Relaxed surfaces of TiNb15Si4Ge12Co16 (I-43m)

Miller indices refer to the conventional cell with roughly a = 11.3 Å. A slab's termination, or an adsorbate's site, needn't be the most stable one. Unless it was free, the lattice is the bulk crystal's, which may come from another functional.

A (110) slab (32 Co, 24 Ge, 30 Nb, 8 Si and 2 Ti atoms), relaxed in r2SCAN with the first 48 atoms held:
96
Lattice="9.7851 0 0 -3.2617 9.2254 0 0 0 28.7821" pbc="T T F"
Co 5.699 1.143 11.426
Nb 3.261 1.158 11.407
Ge 8.154 1.153 11.405
Co 2.433 3.44 11.372
Nb 0.004 3.46 11.407
Ge 4.878 3.47 11.423
Co -0.822 5.754 11.426
Ge 1.646 5.755 11.423
Nb 6.52 5.764 11.408
Ge -1.631 8.072 11.405
Nb 3.261 8.069 11.408
Co 5.699 8.059 11.386
Nb 0 0 13.403
Co 2.471 0.002 13.403
Si 4.893 0 13.403
Co -0.822 2.33 13.403
Ge 1.646 2.327 13.403
Nb 6.52 2.31 13.403
Si -1.631 4.613 13.403
Ti 3.262 4.613 13.403
Co 5.749 4.613 13.403
Nb 0.004 6.918 13.403
Ge 4.878 6.898 13.403
Co 2.433 6.957 13.403
Co 5.699 1.143 15.379
Nb 3.261 1.158 15.399
Ge 8.154 1.153 15.4
Co 2.433 3.44 15.433
Nb 0.004 3.46 15.399
Ge 4.878 3.47 15.382
Co -0.822 5.754 15.379
Ge 1.646 5.755 15.382
Nb 6.52 5.764 15.397
Ge -1.631 8.072 15.4
Nb 3.261 8.069 15.397
Co 5.699 8.059 15.419
Co 2.437 0.023 17.399
Ge 4.893 0 17.397
Co -0.791 2.305 17.399
Si 1.631 2.306 17.397
Nb 6.523 2.306 17.397
Ge -1.631 4.613 17.397
Nb 3.261 4.612 17.393
Co 5.699 4.635 17.396
Nb 0 6.919 17.397
Co 2.471 6.918 17.396
Si 4.893 6.919 17.397
Nb 6.523 9.224 17.402
Ge 8.101 1.067 7.391
Ge 4.826 3.384 7.391
Ge 1.582 5.678 7.391
Ge -1.694 7.994 7.391
Nb 3.191 1.085 7.456
Co 5.688 1.127 7.506
Nb -0.041 3.37 7.456
Co 2.393 3.384 7.534
Co -0.834 5.738 7.506
Nb 6.453 5.697 7.456
Nb 3.22 7.983 7.456
Co 5.656 7.999 7.537
Co 2.45 0.048 9.379
Co -0.772 2.326 9.379
Si 1.629 2.304 9.414
Nb 6.513 2.302 9.393
Nb 3.257 4.606 9.397
Ge 8.152 4.609 9.412
Co 5.713 4.663 9.38
Nb -0.001 6.908 9.393
Co 2.492 6.94 9.38
Si 4.891 6.916 9.413
Ge 1.628 9.222 9.412
Nb 6.519 9.22 9.39
Ge 8.152 1.148 19.41
Nb 3.238 1.156 19.402
Nb 0.011 3.438 19.402
Co 2.451 3.466 19.398
Ge 4.889 3.452 19.387
Ge 1.625 5.76 19.387
Nb 6.514 5.773 19.401
Ge -1.635 8.068 19.41
Nb 3.272 8.066 19.401
Co 5.709 8.074 19.416
Co 5.711 1.161 19.453
Co -0.809 5.771 19.453
Ti 0.01 0.015 21.298
Co 8.941 2.335 21.309
Co 5.695 4.55 21.297
Si 8.035 4.478 21.287
Ge 4.785 6.767 21.339
Co 2.391 6.886 21.297
Si 1.543 9.068 21.287
Co -0.779 9.208 21.309
Ge 1.584 2.24 21.447
Nb 6.46 2.238 21.383
Nb 3.19 4.511 21.364
Nb -0.044 6.837 21.383

A (110) slab (32 Co, 24 Ge, 30 Nb, 8 Si and 2 Ti atoms), relaxed in r2SCAN with the first 48 atoms held:
96
Lattice="9.7851 0 0 -3.2617 9.2254 0 0 0 28.7993" pbc="T T F"
Nb 0 0 11.389
Co 2.471 0.002 11.389
Si 4.893 0 11.389
Co -0.822 2.33 11.389
Ge 1.646 2.327 11.389
Nb 6.52 2.31 11.389
Si -1.631 4.613 11.389
Ti 3.262 4.613 11.389
Co 5.749 4.613 11.389
Nb 0.004 6.918 11.389
Ge 4.878 6.898 11.389
Co 2.433 6.957 11.389
Co 5.699 1.143 13.366
Nb 3.261 1.158 13.385
Ge 8.154 1.153 13.387
Co 2.433 3.44 13.42
Nb 0.004 3.46 13.385
Ge 4.878 3.47 13.368
Co -0.822 5.754 13.366
Ge 1.646 5.755 13.368
Nb 6.52 5.764 13.383
Ge -1.631 8.072 13.387
Nb 3.261 8.069 13.383
Co 5.699 8.059 13.405
Co 2.437 0.023 15.386
Ge 4.893 0 15.384
Co -0.791 2.305 15.386
Si 1.631 2.306 15.384
Nb 6.523 2.306 15.384
Ge -1.631 4.613 15.384
Nb 3.261 4.612 15.379
Co 5.699 4.635 15.382
Nb 0 6.919 15.384
Co 2.471 6.918 15.382
Si 4.893 6.919 15.384
Nb 6.523 9.224 15.388
Co 5.694 8.053 17.348
Co 5.702 1.141 17.402
Ge 8.169 1.143 17.4
Nb 3.259 1.151 17.384
Co 2.437 3.447 17.362
Nb -0.001 3.456 17.384
Ge 4.893 3.46 17.381
Co -0.824 5.756 17.402
Ge 1.631 5.766 17.381
Nb 6.523 5.77 17.383
Ge -1.646 8.083 17.4
Nb 3.266 8.073 17.383
Ge 8.109 4.547 7.342
Ge 1.584 9.161 7.342
Nb 6.469 2.246 7.441
Nb 3.208 4.537 7.409
Nb -0.039 6.847 7.441
Nb 6.466 9.144 7.408
Si 1.518 2.147 7.523
Co 8.971 2.259 7.48
Co 5.663 4.604 7.483
Si 4.787 6.77 7.518
Co 2.453 6.874 7.483
Co -0.861 9.211 7.48
Co 2.444 3.457 9.319
Co 5.712 8.079 9.336
Nb 3.275 1.14 9.385
Ge 8.155 1.149 9.393
Co 5.716 1.172 9.384
Nb -0.017 3.468 9.385
Ge 4.87 3.475 9.414
Ge 1.653 5.75 9.414
Nb 6.537 5.748 9.388
Co -0.801 5.78 9.384
Ge -1.635 8.072 9.393
Nb 3.24 8.079 9.388
Co 2.503 0.02 19.409
Si 4.889 0 19.374
Ge 1.615 2.284 19.378
Nb 6.522 2.305 19.391
Co -0.816 2.367 19.409
Si -1.629 4.61 19.374
Nb 3.257 4.606 19.398
Co 5.754 4.64 19.409
Nb -0.001 6.918 19.391
Ge 4.907 6.939 19.375
Co 2.456 6.972 19.409
Ti 6.513 9.211 19.39
Co 5.657 1.082 21.249
Co -0.866 5.694 21.249
Nb 3.217 1.067 21.331
Nb -0.066 3.388 21.331
Co 2.429 3.436 21.281
Nb 6.49 5.686 21.326
Nb 3.197 8.014 21.326
Co 5.707 8.07 21.278
Ge 8.089 1.063 21.357
Ge 4.843 3.373 21.393
Ge 1.566 5.69 21.393
Ge -1.694 7.981 21.357

A (100) slab (32 Co, 24 Ge, 30 Nb, 8 Si and 2 Ti atoms), relaxed in r2SCAN with the first 48 atoms held:
96
Lattice="11.2988 0 0 0 11.2988 0 0 0 24.6544" pbc="T T F"
Ge 0 0 10.19
Nb 2.822 0.001 10.213
Ge 5.649 0 10.216
Nb 0.001 2.822 10.213
Si 2.825 2.825 10.216
Nb 5.651 2.828 10.219
Si 8.474 2.825 10.216
Ge 0 5.649 10.216
Ge 5.649 5.649 10.242
Nb 8.471 5.648 10.219
Nb 2.828 5.651 10.219
Si 2.825 8.474 10.216
Nb 5.648 8.471 10.219
Si 8.474 8.474 10.216
Nb 11.298 8.477 10.213
Nb 8.477 11.298 10.213
Co 4.224 1.428 11.615
Co 9.873 1.426 11.613
Co 1.428 4.224 11.615
Co 7.085 4.214 11.605
Co 4.214 7.085 11.605
Co 9.871 7.075 11.615
Co 1.426 9.873 11.613
Co 7.075 9.871 11.615
Nb 0 0 13.041
Ge 2.825 0 13.041
Nb 5.649 0 13.041
Ge 8.474 0 13.041
Ge 0 2.825 13.041
Nb 2.828 2.828 13.042
Nb 8.471 2.828 13.039
Ge 5.649 2.85 13.041
Nb 0 5.649 13.041
Ge 2.85 5.649 13.041
Ti 5.649 5.649 13.041
Ge 8.448 5.649 13.041
Ge 5.649 8.448 13.041
Ge 0 8.474 13.041
Nb 2.828 8.471 13.039
Nb 8.471 8.471 13.042
Co 1.426 1.426 14.469
Co 7.075 1.428 14.466
Co 4.214 4.214 14.477
Co 9.871 4.224 14.466
Co 1.428 7.075 14.466
Co 7.085 7.085 14.477
Co 4.224 9.871 14.466
Co 9.873 9.873 14.469
Ge 8.475 0.013 7.336
Ge 5.648 2.822 7.331
Ge 11.286 2.823 7.336
Ge 2.822 5.648 7.331
Ge 8.477 5.651 7.331
Ge 0.013 8.475 7.336
Ge 5.651 8.477 7.331
Ge 2.823 11.286 7.336
Nb 5.649 0 7.429
Nb 2.82 2.82 7.444
Nb 8.464 2.834 7.444
Nb 0 5.649 7.429
Nb 5.649 5.649 7.439
Nb 2.834 8.464 7.444
Nb 8.478 8.478 7.444
Ti 0 0 7.453
Co 1.446 1.446 8.81
Co 7.083 1.437 8.823
Co 4.213 4.213 8.819
Co 9.861 4.215 8.823
Co 1.437 7.083 8.823
Co 7.086 7.086 8.819
Co 4.215 9.861 8.823
Co 9.853 9.853 8.81
Nb 5.645 2.83 15.849
Nb 2.83 5.645 15.849
Nb 8.469 5.653 15.849
Nb 5.653 8.469 15.849
Nb 8.474 0.002 15.853
Si 2.824 2.824 15.865
Si 8.472 2.827 15.865
Nb 11.297 2.825 15.853
Nb 0.002 8.474 15.853
Si 2.827 8.472 15.865
Si 8.475 8.475 15.865
Nb 2.825 11.297 15.853
Ge 0 0 15.996
Ge 5.649 0 15.991
Ge 0 5.649 15.991
Ge 5.649 5.649 15.953
Co 4.143 1.494 17.142
Co 9.796 1.503 17.142
Co 1.494 4.143 17.142
Co 7.147 4.152 17.139
Co 4.152 7.147 17.139
Co 9.805 7.156 17.142
Co 1.503 9.796 17.142
Co 7.156 9.805 17.142

A (211) slab (48 Co, 36 Ge, 45 Nb, 12 Si and 3 Ti atoms), relaxed in r2SCAN with the first 60 atoms held:
144
Lattice="9.7851 0 0 0 15.9789 0 0 0 28.6182" pbc="T T F"
Si 1.631 0 12.003
Ti 6.523 0 12.003
Co 9.01 0 12.003
Ge 1.631 3.995 12.003
Nb 6.523 3.99 12.002
Co 8.961 3.993 12.025
Si 1.631 7.989 12.003
Nb 6.523 7.989 12.003
Co 8.994 7.989 12.005
Ge 1.631 11.984 12.003
Nb 6.523 11.989 12.002
Co 8.961 11.986 12.025
Co 2.44 1.977 13.144
Ge 4.907 1.979 13.145
Co 2.437 6.013 13.146
Co 2.437 9.966 13.146
Co 2.44 14.002 13.144
Ge 4.907 14 13.145
Nb 9.782 1.994 13.154
Nb -0.001 5.993 13.16
Ge 4.893 5.992 13.156
Nb -0.001 9.985 13.16
Ge 4.893 9.987 13.156
Nb 9.782 13.985 13.154
Nb 3.266 0 14.308
Co 5.694 0 14.347
Ge 8.139 0 14.288
Nb 3.262 3.995 14.309
Co 5.732 3.993 14.308
Si 8.154 3.995 14.309
Nb 3.259 7.989 14.313
Co 5.702 7.989 14.333
Ge 8.169 7.989 14.33
Nb 3.262 11.984 14.309
Co 5.732 11.986 14.308
Si 8.154 11.984 14.309
Co 8.961 2.016 15.45
Co 8.956 5.959 15.443
Co 8.956 10.02 15.443
Co 8.961 13.963 15.45
Ge 1.631 1.997 15.462
Nb 6.523 1.994 15.459
Ge 1.616 6.01 15.473
Nb 6.528 5.993 15.463
Ge 1.616 9.969 15.473
Nb 6.528 9.985 15.463
Ge 1.631 13.982 15.462
Nb 6.523 13.985 15.459
Nb 0 0 16.615
Co 2.471 0 16.617
Si 4.893 0 16.615
Nb -0.001 3.999 16.614
Co 2.437 3.996 16.638
Ge 4.893 3.995 16.615
Ti 0 7.989 16.615
Co 2.487 7.989 16.615
Si 4.892 7.989 16.615
Nb -0.001 11.98 16.614
Co 2.437 11.983 16.638
Ge 4.893 11.984 16.615
Co 5.745 0 7.478
Co 5.765 7.989 7.462
Co 5.533 4.004 7.629
Ge 7.973 3.993 7.562
Si 8.018 7.989 7.638
Co 5.533 11.975 7.629
Ge 7.973 11.986 7.562
Si 8.005 0 7.653
Nb 6.42 2.002 8.585
Co 8.849 1.981 8.553
Nb 6.428 5.991 8.575
Co 8.853 6.004 8.556
Nb 6.428 9.988 8.575
Co 8.853 9.975 8.556
Nb 6.42 13.977 8.585
Co 8.849 13.998 8.553
Ge 1.508 1.998 8.725
Ge 1.504 5.988 8.725
Ge 1.504 9.991 8.725
Ge 1.508 13.981 8.725
Co 2.404 0 9.713
Ge 4.838 0 9.73
Nb 9.759 0 9.679
Co 2.464 3.996 9.66
Nb 9.75 3.989 9.66
Co 2.391 7.989 9.72
Ge 4.815 7.989 9.686
Nb 9.756 7.989 9.675
Co 2.464 11.983 9.66
Nb 9.75 11.99 9.66
Si 4.828 3.997 9.787
Si 4.828 11.982 9.787
Nb 3.273 1.99 10.838
Co 5.693 2.023 10.849
Nb 3.268 6.001 10.836
Nb 3.268 9.978 10.836
Nb 3.273 13.989 10.838
Co 5.693 13.956 10.849
Ge 8.127 1.977 10.874
Co 5.694 5.98 10.855
Ge 8.141 5.99 10.864
Co 5.694 9.999 10.855
Ge 8.141 9.989 10.864
Ge 8.127 14.002 10.874
Nb 3.263 1.993 17.732
Nb 3.264 5.999 17.721
Nb 3.264 9.98 17.721
Nb 3.263 13.986 17.732
Co 5.709 1.971 17.759
Ge 8.136 2 17.807
Co 5.715 6.017 17.756
Ge 8.154 6.011 17.795
Co 5.715 9.962 17.756
Ge 8.154 9.968 17.795
Co 5.709 14.008 17.759
Ge 8.136 13.979 17.807
Ge 1.576 0 18.918
Si 1.584 3.998 18.905
Ge 1.571 7.989 18.88
Si 1.584 11.981 18.905
Nb 6.454 0 18.978
Co 8.953 0 18.958
Nb 6.458 3.998 18.991
Co 8.984 3.996 18.966
Nb 6.453 7.989 18.975
Co 8.956 7.989 18.98
Nb 6.458 11.981 18.991
Co 8.984 11.983 18.966
Co 2.383 2.045 20.012
Nb 9.781 2.015 20.035
Co 2.391 5.962 20.008
Nb 9.779 5.982 20.034
Co 2.391 10.017 20.008
Nb 9.779 9.997 20.034
Co 2.383 13.934 20.012
Nb 9.781 13.964 20.035
Ge 4.917 2.002 20.083
Ge 4.919 5.986 20.07
Ge 4.919 9.993 20.07
Ge 4.917 13.977 20.083
Ti 3.39 0 20.81
Nb 3.366 3.992 20.913
Nb 3.392 7.989 20.881
Nb 3.366 11.987 20.913

A (310) slab (48 Co, 36 Ge, 45 Nb, 12 Si and 3 Ti atoms), relaxed in r2SCAN with the first 72 atoms held:
144
Lattice="11.2988 0 0 -5.6494 17.865 0 0 0 26.3838" pbc="T T F"
Co 4.214 2.665 10.933
Co 9.871 2.671 10.946
Si 2.825 7.146 10.963
Nb 5.651 7.142 10.965
Si 8.474 7.146 10.963
Nb 0.001 7.15 10.961
Co -1.436 11.627 10.993
Co 4.221 11.621 10.98
Ge -2.825 16.078 10.963
Nb 0 16.078 10.963
Ge 2.825 16.078 10.963
Nb 5.649 16.078 10.963
Co 1.428 5.376 11.848
Co 7.085 5.389 11.841
Ge 0 9.834 11.832
Ge 0 0.893 11.856
Nb 2.828 0.897 11.856
Ge 5.649 0.918 11.864
Nb 8.471 0.896 11.858
Nb -2.822 9.828 11.854
Nb 2.822 9.826 11.853
Ge 5.649 9.826 11.856
Co -4.224 14.274 11.867
Co 1.426 14.273 11.864
Nb 0 3.573 12.749
Ge 2.85 3.573 12.749
Ti 5.649 3.573 12.749
Ge 8.448 3.573 12.749
Co -1.426 8.032 12.73
Co 4.224 8.029 12.732
Si -2.825 12.505 12.749
Nb -0.001 12.503 12.745
Si 2.825 12.505 12.75
Nb 5.648 12.508 12.754
Co -1.426 16.982 12.767
Co 4.224 16.979 12.769
Nb 2.828 6.249 13.643
Ge 5.649 6.228 13.635
Ge 0 6.253 13.643
Nb 8.471 6.25 13.641
Co 1.426 10.737 13.632
Co 7.075 10.738 13.635
Nb -2.828 15.185 13.646
Ge 0 15.185 13.643
Nb 2.828 15.183 13.645
Co 1.428 1.77 13.651
Co 7.085 1.757 13.658
Ge 5.649 15.177 13.667
Si 2.825 0 14.536
Nb 5.651 0.004 14.534
Si 8.474 0 14.536
Ge -2.825 8.932 14.536
Nb 0 8.932 14.536
Ge 2.825 8.932 14.536
Nb 5.649 8.932 14.536
Co -1.428 13.39 14.519
Co 4.214 13.384 14.506
Nb -5.648 17.861 14.538
Co 4.214 4.481 14.566
Co 9.871 4.475 14.553
Ge 0 2.68 15.429
Nb 2.828 2.682 15.427
Ge 5.649 2.688 15.405
Nb 8.471 2.68 15.426
Co 1.426 7.128 15.44
Co 7.075 7.127 15.437
Nb -2.828 11.615 15.431
Ge 0 11.612 15.429
Nb 2.828 11.616 15.429
Ge 5.649 11.637 15.437
Co -4.214 16.108 15.414
Co 1.428 16.095 15.421
Ge 2.967 5.384 7.347
Ge 8.623 5.385 7.346
Co 4.104 0.993 7.557
Co 9.757 0.998 7.56
Nb 0.187 5.609 7.57
Nb 5.838 5.592 7.577
Ge -0.051 16.982 8.218
Ge 5.6 16.981 8.214
Co 1.428 3.618 8.339
Co 7.075 3.621 8.342
Nb 2.798 8.013 8.348
Nb 8.444 8.005 8.347
Ge 5.647 8.148 8.262
Ge -0.019 8.16 8.264
Nb -2.903 17.076 8.355
Nb 2.746 17.079 8.355
Ge -2.824 10.702 9.125
Ge 2.82 10.722 9.127
Nb -0.024 1.775 9.178
Si 2.769 1.845 9.195
Nb 5.624 1.778 9.183
Si 8.417 1.846 9.196
Co -1.403 6.315 9.236
Co 4.247 6.317 9.231
Nb 5.644 10.756 9.229
Co -1.469 15.243 9.245
Co 4.179 15.246 9.244
Ti 0.004 10.757 9.26
Ge -0.062 13.417 9.995
Ge 5.582 13.426 9.994
Co 1.438 0.027 10.064
Co 7.089 0.027 10.065
Ge 5.65 4.445 10.098
Ge 0 4.454 10.068
Nb 2.828 4.467 10.059
Nb 8.472 4.47 10.062
Co 1.443 8.909 10.087
Co 7.075 8.92 10.101
Nb -2.923 13.32 10.059
Nb 2.723 13.333 10.058
Co 4.186 0.809 16.232
Co 9.831 0.805 16.232
Si 2.816 5.339 16.315
Nb 5.639 5.346 16.291
Si 8.464 5.337 16.314
Nb -0.007 5.351 16.297
Co -1.38 9.817 16.329
Co 4.271 9.82 16.328
Ti 5.565 14.362 16.31
Ge -2.896 14.232 16.374
Ge 2.77 14.235 16.374
Nb -0.11 14.377 16.35
Co 1.462 3.681 17.121
Co 7.112 3.676 17.118
Nb -2.755 16.796 17.077
Nb 2.885 16.803 17.084
Nb 2.829 8.023 17.173
Nb 8.48 8.017 17.172
Co 1.369 12.441 17.156
Co 7.056 12.404 17.166
Ge 5.695 16.957 17.239
Ge 0 7.964 17.308
Ge 5.649 7.958 17.302
Ge 0.062 16.982 17.256
Co -1.512 6.207 17.951
Co 4.13 6.215 17.954
Nb 5.595 10.64 18.028
Nb -0.052 10.654 18.029
Si -2.861 10.693 18.062
Si 2.785 10.716 18.054
Co 1.495 8.993 18.841
Co 7.142 8.973 18.844
